Relaxed crystal structures

InVO4 (C2/c), relaxed in r2SCAN:
{"group": "C2/c", "cell": {"a": 6.37, "b": 9.572, "c": 5.632, "beta": 120.51}, "sites": [["In", "4e", 0, 0.1085, 0.25], ["V", "4e", 0, 0.6292, 0.25], ["O", "8f", 0.0408, 0.2735, 0.5282], ["O", "8f", 0.2364, 0.0277, 0.0894]]}

InVO4 (I41/a), relaxed in PBEsol:
{"group": "I4_1/a", "origin": 2, "cell": {"a": 4.896, "c": 10.911}, "sites": [["In", "4a", 0, 0.25, 0.125], ["V", "4b", 0, 0.25, 0.625], ["O", "16f", 0.1607, 0.0072, 0.2938]]}

InVO4 (P2/c), relaxed in PBEsol:
{"group": "P2/c", "cell": {"a": 4.734, "b": 5.631, "c": 4.931, "beta": 92.09}, "sites": [["In", "2f", 0.5, 0.7, 0.25], ["V", "2e", 0, 0.1797, 0.25], ["O", "4g", 0.2091, 0.9043, 0.4539], ["O", "4g", 0.2492, 0.3763, 0.3876]]}

InVO4 (Pnc2), relaxed in r2SCAN:
{"group": "Pnc2", "cell": {"a": 4.983, "b": 4.665, "c": 5.879}, "sites": [["V", "2a", 0, 0, 0.19], ["In", "2b", 0.5, 0, 0.8104], ["O", "4c", 0.15, 0.2393, 0.3674], ["O", "4c", 0.7053, 0.1985, 0.1]]}

InVO4 (Pban), relaxed in r2SCAN:
{"group": "Pban", "origin": 2, "cell": {"a": 5.125, "b": 5.383, "c": 4.72}, "sites": [["In", "2a", 0.25, 0.25, 0], ["V", "2c", 0.75, 0.25, 0.5], ["O", "8m", 0.063, 0.5829, 0.2585]]}
